Relaxed point defects in BaCu2SSe (I4mm)

Each is one defect in a periodic cell, named by the atoms that it adds and removes. Nearby atoms may have rearranged, and its site needn't be the most stable one. Unless it was free, the lattice is the bulk crystal's, which may come from another functional.

One S vacancy (Ba12Cu24S11Se12, charge +2), relaxed in r2SCAN+rVV10:
59
Lattice="7.8719 -7.8719 0 9.8399 1.968 -6.4352 9.8399 1.968 6.4352" pbc="T T T"
S 15.769 -3.961 -4.745
S 11.755 0.053 -4.731
Cu 13.775 -3.964 -3.478
Cu 15.772 -1.966 -3.479
Cu 11.819 -1.936 -3.48
Cu 13.745 -0.012 -3.481
Cu 15.818 -5.909 -3.425
Cu 17.718 -4.01 -3.426
Cu 9.789 0.011 -3.424
Cu 11.797 2.02 -3.424
Se 9.833 -5.928 -1.975
Se 13.788 -1.98 -1.961
Se 17.735 1.975 -1.975
Se 13.768 -5.939 -1.944
Se 5.899 -2.003 -1.915
Se 9.832 -1.995 -1.929
Se 17.747 -1.961 -1.945
Se 21.681 -1.964 -1.915
Se 13.801 1.975 -1.928
Se 9.847 1.961 -1.733
Ba 15.683 -3.873 -0.191
Ba 19.744 -3.863 -0.168
Ba 7.797 -0.065 -0.167
Ba 11.887 -0.075 -0.185
Ba 11.792 -3.957 -0.126
Ba 15.761 0.014 -0.125
Ba 7.857 -3.956 -0.003
Ba 23.634 -3.92 -0.002
Ba 3.92 -0.012 -0.012
Ba 19.693 0.015 -0.013
S 9.835 -1.939 1.543
S 13.747 1.973 1.544
S 13.794 -5.89 1.557
S 5.875 -1.98 1.626
S 13.766 -1.959 1.586
S 17.698 -1.989 1.559
S 21.66 -1.939 1.627
S 9.841 -5.873 1.7
S 17.681 1.967 1.7
Cu 13.743 -3.871 2.924
Cu 21.722 -3.866 2.943
Cu 11.857 -2.054 2.931
Cu 7.802 -2.043 2.942
Cu 15.679 -1.937 2.923
Cu 19.74 -1.912 2.943
Cu 5.845 -0.061 2.944
Cu 13.862 -0.048 2.932
Cu 11.853 -5.907 2.956
Cu 9.899 -3.841 2.951
Cu 17.714 -0.045 2.957
Cu 15.65 1.908 2.951
Cu 15.264 -5.908 3.226
Cu 17.714 -3.464 3.225
Cu 9.866 -0.489 3.227
Cu 12.295 1.942 3.225
Se 15.748 -3.942 4.478
Se 11.825 -0.016 4.487
Ba 9.843 1.967 6.341
Ba 13.777 -1.969 6.368

One Se vacancy (Ba12Cu24S12Se11, charge +2), loosely relaxed in r2SCAN+rVV10:
59
Lattice="7.8719 -7.8719 0 9.8399 1.968 -6.4352 9.8399 1.968 6.4352" pbc="T T T"
S 15.743 -3.935 -4.781
S 11.799 0.007 -4.771
Cu 15.405 -5.892 -3.707
Cu 17.7 -3.598 -3.708
Cu 9.846 -0.332 -3.709
Cu 12.142 1.961 -3.71
Cu 13.759 -3.894 -3.45
Cu 11.868 -1.975 -3.448
Cu 15.702 -1.953 -3.447
Cu 13.782 -0.062 -3.45
Se 9.913 -5.861 -2
Se 17.666 1.894 -2
Se 5.924 -1.973 -1.886
Se 13.781 -1.975 -1.855
Se 21.649 -1.99 -1.886
Se 13.943 -5.9 -1.824
Se 17.708 -2.137 -1.823
Se 9.854 -1.813 -1.839
Se 13.622 1.952 -1.841
Ba 23.6 -3.953 -0.211
Ba 7.888 -3.917 -0.212
Ba 3.957 0.013 -0.211
Ba 19.661 -0.032 -0.212
Ba 11.794 -3.929 -0.084
Ba 15.746 0.009 -0.083
Ba 15.681 -3.87 0.081
Ba 19.736 -3.86 0.102
Ba 7.812 -0.068 0.102
Ba 11.844 -0.055 0.078
S 17.701 -5.894 1.548
S 9.815 -5.921 1.665
S 13.738 -5.899 1.684
S 5.878 -1.978 1.688
S 9.813 -1.991 1.695
S 13.757 -1.95 1.711
S 17.706 -1.93 1.683
S 21.655 -1.943 1.688
S 13.798 1.993 1.695
S 17.729 1.992 1.665
Cu 11.809 -5.886 2.97
Cu 15.735 -5.948 2.957
Cu 9.878 -3.926 2.983
Cu 13.776 -3.921 3.001
Cu 17.755 -3.927 2.958
Cu 21.86 -3.904 2.997
Cu 7.84 -2.182 2.995
Cu 11.779 -2.024 2.993
Cu 15.728 -1.971 2.999
Cu 19.675 -1.814 2.994
Cu 5.75 0.004 2.993
Cu 9.847 0.04 2.96
Cu 13.832 0.028 2.995
Cu 17.693 -0.002 2.971
Cu 15.733 1.929 2.983
Cu 11.766 1.96 2.958
Se 15.784 -3.978 4.48
Se 11.798 0.01 4.486
Ba 13.781 -1.973 6.338
Ba 17.71 -5.9 6.351

One Ba vacancy (Ba11Cu24S12Se12, charge -2), relaxed in r2SCAN+rVV10:
59
Lattice="7.8719 -7.8719 0 9.8399 1.968 -6.4352 9.8399 1.968 6.4352" pbc="T T T"
S 15.707 -3.896 -4.72
S 11.805 0.007 -4.71
Cu 15.793 -5.887 -3.464
Cu 13.74 -3.971 -3.45
Cu 17.697 -3.984 -3.466
Cu 11.843 -1.964 -3.451
Cu 13.775 -0.034 -3.451
Cu 15.778 -1.93 -3.449
Cu 9.807 0.003 -3.449
Cu 11.805 2.006 -3.448
Se 9.861 -5.912 -1.979
Se 17.721 1.947 -1.979
Se 13.77 -5.937 -1.885
Se 5.903 -2.008 -1.875
Se 9.842 -1.99 -1.882
Se 13.791 -1.983 -1.87
Se 17.744 -1.962 -1.887
Se 21.69 -1.965 -1.876
Se 9.847 1.96 -1.878
Se 13.798 1.967 -1.883
Ba 7.87 -4.205 -0.095
Ba 11.799 -3.947 -0.083
Ba 15.761 -3.946 -0.073
Ba 19.745 -3.871 -0.072
Ba 23.884 -3.927 -0.095
Ba 7.808 -0.067 -0.073
Ba 3.674 -0.002 -0.075
Ba 11.797 0.007 -0.076
Ba 15.758 0.002 -0.082
Ba 19.683 0.262 -0.074
S 13.742 -5.897 1.633
S 17.702 -5.893 1.628
S 5.864 -1.971 1.63
S 9.821 -1.97 1.64
S 13.759 -1.95 1.623
S 17.705 -1.931 1.633
S 21.651 -1.926 1.629
S 13.779 1.989 1.642
S 9.846 -5.86 1.71
S 17.672 1.964 1.71
Cu 15.725 -5.949 2.913
Cu 17.757 -3.915 2.913
Cu 21.702 -3.894 2.942
Cu 7.833 -2.021 2.94
Cu 9.868 0.022 2.938
Cu 11.787 1.941 2.938
Cu 11.815 -5.915 2.981
Cu 9.89 -3.892 2.984
Cu 13.786 -3.91 2.955
Cu 11.8 -2.005 2.966
Cu 15.719 -1.977 2.955
Cu 19.687 -1.948 2.951
Cu 5.885 -0.006 2.951
Cu 13.814 0.009 2.969
Cu 17.725 -0.004 2.982
Cu 15.703 1.919 2.982
Se 15.769 -3.96 4.447
Se 11.825 -0.017 4.471
Ba 13.783 -1.977 6.355

One Cu vacancy (Ba12Cu23S12Se12, charge -1), relaxed in r2SCAN+rVV10:
59
Lattice="7.8719 -7.8719 0 9.8399 1.968 -6.4352 9.8399 1.968 6.4352" pbc="T T T"
Ba 17.716 -5.857 -6.383
S 15.669 -3.922 -4.755
S 11.792 0.009 -4.767
Cu 13.716 -3.966 -3.461
Cu 11.816 -1.957 -3.477
Cu 15.78 -1.975 -3.467
Cu 13.756 -0.032 -3.47
Cu 11.839 2.026 -3.453
Cu 15.765 -5.847 -3.449
Cu 9.817 -0.047 -3.439
Se 17.732 -1.974 -1.959
Se 9.85 1.96 -1.973
Se 9.832 -5.925 -1.899
Se 13.756 -5.93 -1.909
Se 5.922 -1.994 -1.899
Se 9.841 -2.023 -1.899
Se 13.768 -1.98 -1.907
Se 21.681 -1.97 -1.911
Se 13.816 1.952 -1.912
Se 17.745 1.999 -1.896
Ba 15.769 -3.932 -0.164
Ba 19.665 -3.933 -0.16
Ba 11.802 -3.949 -0.059
Ba 23.617 -3.911 -0.056
Ba 3.931 0.008 -0.057
Ba 7.897 0 -0.111
Ba 11.784 0.005 -0.113
Ba 15.768 -0.017 -0.107
Ba 19.663 -0.001 -0.105
Ba 7.875 -3.974 0.039
S 13.805 -5.872 1.646
S 17.712 -5.879 1.633
S 17.681 -1.962 1.638
S 13.763 -1.95 1.65
S 13.759 1.979 1.647
S 9.892 -5.886 1.667
S 21.59 -1.958 1.65
S 5.883 -1.93 1.668
S 9.828 -1.936 1.662
S 17.689 1.974 1.671
Cu 11.832 -5.926 2.968
Cu 15.759 -5.899 2.954
Cu 9.862 -3.945 2.967
Cu 13.823 -3.911 2.966
Cu 17.733 -3.921 2.953
Cu 21.641 -3.921 2.955
Cu 7.847 -1.973 2.98
Cu 11.789 -1.989 2.958
Cu 15.726 -2.001 2.959
Cu 19.628 -2.02 2.955
Cu 5.962 0.047 2.967
Cu 9.871 0.034 2.961
Cu 13.804 0.018 2.964
Cu 17.738 0.004 2.958
Cu 11.791 1.945 2.957
Cu 15.721 1.932 2.968
Se 15.775 -3.94 4.542
Se 11.818 -0.002 4.535
Ba 13.774 -1.979 6.382

One interstitial S atom (Ba12Cu24S13Se12, charge -2), loosely relaxed in r2SCAN+rVV10:
61
Lattice="7.8719 -7.8719 0 9.8399 1.968 -6.4352 9.8399 1.968 6.4352" pbc="T T T"
S 11.921 0.071 -4.881
S 15.71 -4.024 -4.783
Cu 15.865 -6.016 -3.481
Cu 17.686 -4.175 -3.54
Cu 13.733 -3.898 -3.453
Cu 15.575 -2.041 -3.545
Cu 11.872 -1.805 -3.471
Cu 10.02 -0.052 -3.468
Cu 13.793 -0.013 -3.482
Cu 11.884 1.934 -3.479
Cu 11.783 -5.563 -3.199
Cu 6.295 -0.114 -3.19
Se 17.743 -1.998 -2.3
Se 13.828 -5.937 -1.987
Se 9.929 -1.97 -1.877
Se 13.751 -1.988 -1.871
Se 21.751 -2.021 -1.88
Se 9.894 1.865 -1.883
Se 13.817 1.928 -1.891
Se 17.732 1.995 -1.874
Se 9.727 -5.793 -1.773
Se 6.101 -2.163 -1.793
Ba 19.514 -3.788 -0.562
Ba 15.96 -0.21 -0.551
Ba 3.974 -0.039 -0.223
Ba 15.754 -3.991 -0.057
Ba 11.808 -3.895 -0.084
Ba 7.979 -0.063 -0.104
Ba 19.736 -0.006 -0.058
Ba 7.905 -3.971 0.129
Ba 23.376 -4.222 0.377
Ba 12.091 0.25 0.379
S 17.734 -1.984 1.539
S 13.706 -6.016 1.554
S 13.828 -2.236 1.629
S 17.984 1.914 1.626
S 9.879 -5.942 1.678
S 17.492 -5.908 1.658
S 20.641 -4.895 1.687
S 5.917 -1.979 1.662
S 9.93 -1.933 1.655
S 21.654 -1.745 1.661
S 14.816 0.929 1.691
Cu 10.082 -3.911 2.896
Cu 17.713 -3.884 2.931
Cu 15.824 -2.086 2.948
Cu 19.634 -1.973 2.936
Cu 7.944 -1.797 2.888
Cu 11.843 -5.979 2.956
Cu 15.581 -5.964 2.961
Cu 13.817 -4.118 2.967
Cu 11.919 -2.089 2.955
Cu 17.849 -0.077 2.965
Cu 5.917 -0.016 2.953
Cu 9.803 0.046 2.981
Cu 13.89 -0.383 3.247
Cu 11.464 1.996 3.233
Se 11.842 -0.049 4.446
Se 15.747 -4.018 4.548
Ba 17.671 -5.894 6.346
Ba 13.845 -2.069 6.328

One interstitial Se atom (Ba12Cu24S12Se13, charge -2), relaxed in r2SCAN+rVV10:
61
Lattice="7.8719 -7.8719 0 9.8399 1.968 -6.4352 9.8399 1.968 6.4352" pbc="T T T"
S 11.92 0.064 -4.884
S 15.716 -4.025 -4.782
Cu 17.714 -4.201 -3.556
Cu 15.567 -2.049 -3.55
Cu 15.875 -5.991 -3.467
Cu 13.728 -3.903 -3.47
Cu 11.843 -1.821 -3.478
Cu 10.027 -0.038 -3.461
Cu 13.773 -0.023 -3.484
Cu 11.888 1.929 -3.481
Cu 11.785 -5.56 -3.201
Cu 6.389 -0.073 -3.115
Se 17.762 -2.019 -2.345
Se 13.825 -5.908 -1.968
Se 9.913 -1.974 -1.886
Se 13.728 -2.002 -1.885
Se 21.748 -2.027 -1.871
Se 9.897 1.865 -1.873
Se 13.814 1.928 -1.897
Se 17.747 2.015 -1.886
Se 9.725 -5.787 -1.784
Se 6.102 -2.159 -1.768
Ba 15.96 -0.213 -0.669
Ba 19.529 -3.783 -0.554
Ba 3.977 -0.042 -0.223
Ba 11.799 -3.905 -0.094
Ba 7.97 -0.049 -0.087
Ba 19.729 0.006 -0.054
Ba 15.746 -3.991 -0.048
Ba 7.907 -3.969 0.137
Ba 23.393 -4.187 0.334
Ba 12.069 0.225 0.336
S 17.727 -1.983 1.521
S 13.711 -6.016 1.553
S 13.805 -2.249 1.641
S 17.999 1.941 1.632
S 9.891 -5.955 1.657
S 17.498 -5.897 1.655
S 20.663 -4.916 1.697
S 5.914 -1.977 1.684
S 9.931 -1.939 1.654
S 21.646 -1.754 1.654
Se 14.852 0.897 1.707
Cu 10.105 -3.937 2.882
Cu 17.693 -3.871 2.948
Cu 15.828 -2.055 2.941
Cu 19.622 -1.964 2.929
Cu 7.953 -1.793 2.883
Cu 17.82 -0.078 2.934
Cu 11.846 -5.985 2.954
Cu 15.596 -5.934 2.958
Cu 13.808 -4.122 2.975
Cu 11.898 -2.095 2.97
Cu 5.926 0.003 2.953
Cu 9.805 0.05 2.962
Cu 11.461 1.996 3.232
Cu 13.85 -0.451 3.333
Se 11.808 -0.046 4.468
Se 15.741 -4.003 4.551
Ba 17.682 -5.907 6.339
Ba 13.831 -2.065 6.347

One interstitial Ba atom (Ba13Cu24S12Se12, charge +2), loosely relaxed in r2SCAN+rVV10:
61
Lattice="7.8719 -7.8719 0 9.8399 1.968 -6.4352 9.8399 1.968 6.4352" pbc="T T T"
S 15.597 -4.146 -4.752
S 11.767 0.06 -4.843
Cu 17.683 -4.555 -3.567
Cu 11.961 -1.947 -3.605
Cu 9.789 0.297 -3.581
Cu 11.885 1.912 -3.469
Cu 13.603 -4.032 -3.393
Cu 13.687 -0.017 -3.438
Cu 15.612 -5.993 -3.321
Cu 15.73 -2.918 -2.806
Se 9.973 -1.785 -2.158
Se 9.973 -6.014 -2.11
Se 5.781 -1.838 -2.027
Se 13.753 -1.963 -1.915
Se 17.711 -1.858 -1.936
Se 13.714 1.998 -1.877
Se 13.713 -5.908 -1.808
Se 21.685 -1.909 -1.814
Se 17.713 2.135 -1.769
Se 9.778 1.939 -1.721
Ba 7.946 -3.884 -1.568
Ba 11.688 -3.878 -0.105
Ba 19.629 -3.892 -0.123
Ba 23.544 -3.909 -0.116
Ba 7.805 -0.044 -0.09
Ba 11.794 -0.001 -0.105
Ba 15.706 0.013 -0.126
Ba 19.668 0.089 -0.06
Ba 3.885 0.046 -0.042
Ba 15.683 -3.967 0.136
Ba 7.573 -3.875 1.446
S 21.734 -1.931 1.52
S 13.689 -5.812 1.648
S 13.651 -1.91 1.563
S 9.789 1.869 1.59
S 13.74 1.991 1.571
S 17.659 2.084 1.557
S 9.809 -1.904 1.728
S 9.798 -5.884 1.758
S 17.684 -1.943 1.812
S 5.766 -1.648 1.775
Cu 17.762 -4.16 2.842
Cu 19.908 -1.96 2.762
Cu 17.702 0.273 2.821
Cu 15.71 -6.005 2.9
Cu 13.598 -3.855 2.908
Cu 21.763 -3.941 2.852
Cu 15.428 -1.911 2.918
Cu 13.664 0.062 2.895
Cu 11.779 1.832 2.859
Cu 15.683 2.066 2.884
Cu 11.776 -5.873 3.023
Cu 11.79 -1.917 2.995
Cu 9.846 0.032 3.037
Cu 10.071 -3.878 3.106
Cu 5.848 0.242 3.089
Cu 7.758 -1.56 3.155
Se 15.625 -3.978 4.364
Se 11.802 0.009 4.556
Ba 17.739 -5.79 6.242
Ba 13.823 -1.899 6.348

One interstitial Cu atom (Ba12Cu25S12Se12, charge +1), loosely relaxed in r2SCAN+rVV10:
61
Lattice="7.8719 -7.8719 0 9.8399 1.968 -6.4352 9.8399 1.968 6.4352" pbc="T T T"
S 15.744 -3.832 -4.904
S 11.838 -0.012 -4.768
Cu 13.677 -3.856 -3.475
Cu 11.845 -1.952 -3.451
Cu 9.88 -0.074 -3.474
Cu 11.839 1.971 -3.457
Cu 17.888 -3.837 -3.426
Cu 15.779 -1.997 -3.439
Cu 13.784 -0.075 -3.437
Cu 15.824 -5.115 -3.153
Cu 7.436 0.422 -3.055
Se 13.814 -5.94 -1.958
Se 9.886 -5.936 -1.871
Se 5.954 -1.963 -1.945
Se 9.879 -2.006 -1.894
Se 13.809 -2.015 -1.872
Se 17.724 -1.99 -1.871
Se 21.708 -2.028 -1.914
Se 9.834 1.918 -1.943
Se 13.791 1.925 -1.914
Se 17.742 1.94 -1.941
Ba 19.736 -0.066 -0.15
Ba 7.905 -3.92 -0.097
Ba 19.676 -3.936 -0.11
Ba 11.792 -0.044 -0.098
Ba 15.748 -0.041 -0.072
Ba 23.654 -3.961 -0.029
Ba 11.82 -3.943 -0.04
Ba 15.779 -3.933 0.048
Ba 3.943 -0.033 0.052
Ba 7.911 -0.044 0.14
S 17.862 1.818 1.399
S 13.67 1.969 1.528
S 9.863 -5.899 1.648
S 13.772 -1.992 1.646
S 21.637 -1.956 1.629
S 13.776 -5.902 1.653
S 5.909 -1.98 1.68
S 9.855 -1.982 1.685
S 17.724 -1.998 1.664
S 9.853 1.966 1.68
Cu 11.815 -5.96 2.99
Cu 15.739 -5.929 3.006
Cu 9.895 -3.922 3.004
Cu 13.833 -3.942 2.991
Cu 17.786 -3.942 2.998
Cu 21.567 -3.832 2.964
Cu 7.868 -2.039 3
Cu 11.795 -2.023 3.003
Cu 15.742 -2 2.976
Cu 19.664 -2.003 2.98
Cu 13.677 -0.183 3.01
Cu 5.932 0.006 3.007
Cu 9.913 0.006 2.999
Cu 17.789 -0.044 2.96
Cu 11.84 1.936 2.996
Cu 14.937 1.886 3.29
Se 15.786 -3.95 4.523
Se 11.831 -0.011 4.562
Ba 13.789 -1.973 6.329
Ba 9.866 1.972 6.363

S in place of one Cu atom (Ba12Cu23S13Se12, charge +1), loosely relaxed in r2SCAN+rVV10:
60
Lattice="7.8719 -7.8719 0 9.8399 1.968 -6.4352 9.8399 1.968 6.4352" pbc="T T T"
S 11.775 0.064 -4.754
S 15.38 -3.818 -4.68
S 17.586 -4.372 -4.403
Cu 11.777 -1.891 -3.455
Cu 13.737 -0.004 -3.493
Cu 15.915 -5.776 -3.444
Cu 15.688 -1.879 -3.383
Cu 9.821 -0.04 -3.431
Cu 11.632 2.205 -3.412
Cu 13.543 -3.908 -3.292
Se 17.67 1.931 -1.976
Se 13.752 1.962 -1.952
Se 9.872 -5.914 -1.899
Se 13.83 -5.943 -1.944
Se 5.946 -1.994 -1.897
Se 9.838 -1.999 -1.877
Se 17.728 -1.976 -1.948
Se 21.72 -1.952 -1.85
Se 13.729 -1.904 -1.854
Se 9.871 1.85 -1.754
Ba 11.832 -3.906 -0.114
Ba 15.754 -3.909 -0.118
Ba 19.657 -3.93 -0.072
Ba 3.95 -0.003 -0.096
Ba 15.755 -0.01 -0.08
Ba 19.638 0.002 -0.063
Ba 7.854 -3.979 0.004
Ba 23.604 -3.938 -0.047
Ba 7.885 -0.047 -0.049
Ba 11.812 -0.01 -0.005
S 13.856 -5.891 1.643
S 17.68 -5.864 1.71
S 10.189 -5.836 1.69
S 5.88 -1.955 1.656
S 9.851 -1.977 1.678
S 13.809 -1.986 1.675
S 17.688 -1.95 1.683
S 21.578 -1.943 1.686
S 13.777 1.975 1.671
S 17.722 2.003 1.662
Cu 11.828 -2.067 2.936
Cu 9.844 -0.005 2.945
Cu 11.8 1.969 2.936
Cu 15.72 -5.882 3.009
Cu 9.927 -3.943 3.023
Cu 13.844 -3.924 3.003
Cu 17.727 -3.888 3.009
Cu 21.661 -3.935 2.976
Cu 7.862 -2.032 2.957
Cu 15.743 -2.011 3
Cu 19.63 -1.972 2.995
Cu 5.878 0.003 2.956
Cu 13.886 0.001 2.961
Cu 17.743 0.036 2.978
Cu 15.758 1.904 2.953
Cu 12.011 -5.872 3.063
Se 11.863 -0.055 4.426
Se 15.766 -3.939 4.579
Ba 9.87 1.779 6.026
Ba 13.705 -1.885 6.365

Se in place of one Cu atom (Ba12Cu23S12Se13, charge +1), relaxed in r2SCAN+rVV10:
60
Lattice="7.8719 -7.8719 0 9.8399 1.968 -6.4352 9.8399 1.968 6.4352" pbc="T T T"
S 11.773 0.08 -4.764
S 15.327 -3.837 -4.673
Se 17.709 -4.377 -4.331
Cu 11.78 -1.882 -3.461
Cu 13.741 -0.009 -3.494
Cu 15.83 -5.8 -3.406
Cu 15.703 -1.888 -3.389
Cu 9.806 -0.06 -3.434
Cu 11.74 2.146 -3.364
Cu 13.499 -3.91 -3.292
Se 17.665 1.905 -1.997
Se 9.855 -5.919 -1.868
Se 13.804 -5.936 -1.929
Se 5.939 -1.989 -1.907
Se 9.841 -2 -1.879
Se 17.733 -1.953 -1.912
Se 13.741 -1.907 -1.868
Se 13.771 1.946 -1.926
Se 21.716 -1.951 -1.845
Se 9.866 1.839 -1.758
Ba 7.86 -3.947 -0.077
Ba 11.857 -3.892 -0.124
Ba 15.741 -3.909 -0.11
Ba 19.668 -3.913 -0.07
Ba 3.954 0.001 -0.115
Ba 15.775 0 -0.074
Ba 19.64 -0.011 -0.065
Ba 23.609 -3.954 -0.044
Ba 7.858 -0.054 -0.044
Ba 11.824 -0.019 -0.009
S 13.833 -5.883 1.638
S 5.876 -1.964 1.648
S 17.678 -5.858 1.702
S 10.249 -5.799 1.725
S 9.848 -1.96 1.659
S 13.803 -1.978 1.664
S 17.681 -1.948 1.679
S 21.555 -1.937 1.684
S 13.765 1.992 1.668
S 17.715 2.018 1.655
Cu 7.857 -2.08 2.919
Cu 11.833 -2.062 2.932
Cu 5.881 -0.011 2.943
Cu 9.853 -0.002 2.943
Cu 13.896 0.016 2.936
Cu 11.792 1.97 2.947
Cu 15.709 -5.901 2.995
Cu 9.928 -3.865 3.05
Cu 13.844 -3.914 3.003
Cu 17.725 -3.886 3.005
Cu 21.612 -3.932 2.986
Cu 15.737 -2.015 2.998
Cu 19.619 -1.979 3.003
Cu 17.742 0.038 2.967
Cu 15.748 1.928 2.951
Cu 12.049 -5.884 3.113
Se 11.875 -0.064 4.421
Se 15.766 -3.952 4.58
Ba 9.838 1.771 5.98
Ba 13.718 -1.891 6.351

Ba in place of one Cu atom (Ba13Cu23S12Se12, charge +1), loosely relaxed in r2SCAN+rVV10:
60
Lattice="7.8719 -7.8719 0 9.8399 1.968 -6.4352 9.8399 1.968 6.4352" pbc="T T T"
S 15.382 -3.912 -5.026
S 11.773 0.026 -4.785
Cu 15.211 -5.913 -3.828
Cu 12.318 1.976 -3.832
Cu 15.363 -1.951 -3.742
Cu 13.765 -0.027 -3.478
Cu 9.835 0.257 -3.453
Ba 17.695 -4.051 -3.396
Cu 13.649 -3.891 -3.414
Cu 11.896 -1.903 -3.431
Se 9.904 -5.918 -1.952
Se 13.866 -5.889 -1.858
Se 5.946 -1.972 -1.927
Se 21.587 -1.98 -1.864
Se 9.896 -1.932 -1.923
Se 13.695 1.946 -1.867
Se 17.67 1.881 -1.943
Se 13.855 -1.947 -1.85
Se 17.733 -1.754 -1.584
Se 9.829 1.654 -1.494
Ba 23.548 -3.97 -0.277
Ba 7.916 -3.914 -0.299
Ba 4.011 -0.014 -0.261
Ba 11.885 -3.891 -0.232
Ba 11.852 -0.049 0.047
Ba 15.717 0.04 0.027
Ba 7.841 -0.057 0.087
Ba 19.696 0.051 0.057
Ba 15.76 -3.945 0.16
Ba 19.662 -3.934 0.161
S 10.17 -5.869 1.414
S 17.753 2.006 1.642
S 13.803 -5.908 1.666
S 5.906 -1.966 1.654
S 9.802 -1.968 1.659
S 13.763 -1.975 1.703
S 21.595 -1.928 1.677
S 13.78 1.994 1.698
S 17.704 -5.89 1.802
S 17.683 -1.914 1.772
Cu 10.202 -3.912 2.718
Cu 7.85 -2.327 2.923
Cu 15.692 -6 3.027
Cu 11.916 -5.895 3.014
Cu 13.717 -3.94 2.999
Cu 17.736 -3.889 3.037
Cu 21.78 -3.898 2.972
Cu 11.813 -1.979 2.964
Cu 15.694 -1.986 3.008
Cu 19.67 -1.926 3.024
Cu 9.822 -0.054 3.007
Cu 5.815 -0.026 3.003
Cu 13.813 0.015 2.984
Cu 17.793 0.133 3.013
Cu 11.819 1.912 2.997
Cu 15.717 1.919 2.985
Se 15.719 -3.951 4.5
Se 11.805 -0.035 4.503
Ba 9.818 1.912 6.099
Ba 13.711 -1.937 6.218

Cu in place of one Ba atom (Ba11Cu25S12Se12, charge -1), loosely relaxed in r2SCAN+rVV10:
60
Lattice="7.8719 -7.8719 0 9.8399 1.968 -6.4352 9.8399 1.968 6.4352" pbc="T T T"
Ba 13.782 -1.966 -6.418
S 15.687 -3.889 -4.664
S 11.808 -0.009 -4.658
Cu 15.784 -5.886 -3.425
Cu 13.708 -3.998 -3.403
Cu 17.692 -3.985 -3.438
Cu 11.817 -1.985 -3.398
Cu 15.788 -1.911 -3.403
Cu 9.806 -0.019 -3.401
Cu 13.781 -0.026 -3.401
Cu 11.817 2 -3.403
Se 9.807 -5.955 -1.918
Se 13.726 -5.967 -1.867
Se 9.816 -2.043 -1.859
Se 17.763 -1.933 -1.872
Se 9.847 1.955 -1.865
Se 13.838 1.983 -1.869
Se 17.753 1.982 -1.919
Se 5.848 -2.054 -1.837
Se 13.783 -1.989 -1.849
Se 21.732 -1.917 -1.843
Ba 15.75 -3.95 -0.118
Ba 19.759 -3.871 -0.127
Ba 7.786 -0.076 -0.108
Ba 11.82 -0.007 -0.106
Ba 15.748 0.006 -0.054
Ba 7.853 -4.18 0.002
Ba 11.797 -3.947 -0.041
Ba 23.863 -3.927 -0.009
Ba 3.688 -0.015 0.002
Ba 19.681 0.254 -0.005
S 13.739 -5.89 1.646
S 17.695 -5.889 1.581
S 17.694 -1.911 1.636
S 13.78 1.968 1.646
S 5.881 -1.955 1.68
S 9.833 -1.953 1.662
S 13.778 -1.974 1.672
S 21.624 -1.959 1.683
S 9.859 -5.852 1.77
S 17.662 1.953 1.769
Cu 17.778 -3.863 2.8
Cu 15.693 -5.963 2.866
Cu 9.868 0.021 2.924
Cu 11.821 1.93 2.872
Cu 11.833 -5.878 3.043
Cu 9.926 -3.865 3.027
Cu 13.835 -3.941 2.99
Cu 21.655 -3.946 2.96
Cu 7.862 -1.988 2.964
Cu 11.808 -1.961 2.981
Cu 15.748 -2.024 2.989
Cu 19.66 -1.994 2.96
Cu 5.93 0.014 2.963
Cu 13.775 -0.005 2.976
Cu 17.682 -0.015 3.049
Cu 15.681 1.875 3.026
Cu 17.693 -5.764 4.445
Se 15.807 -3.997 4.528
Se 11.79 0.026 4.531
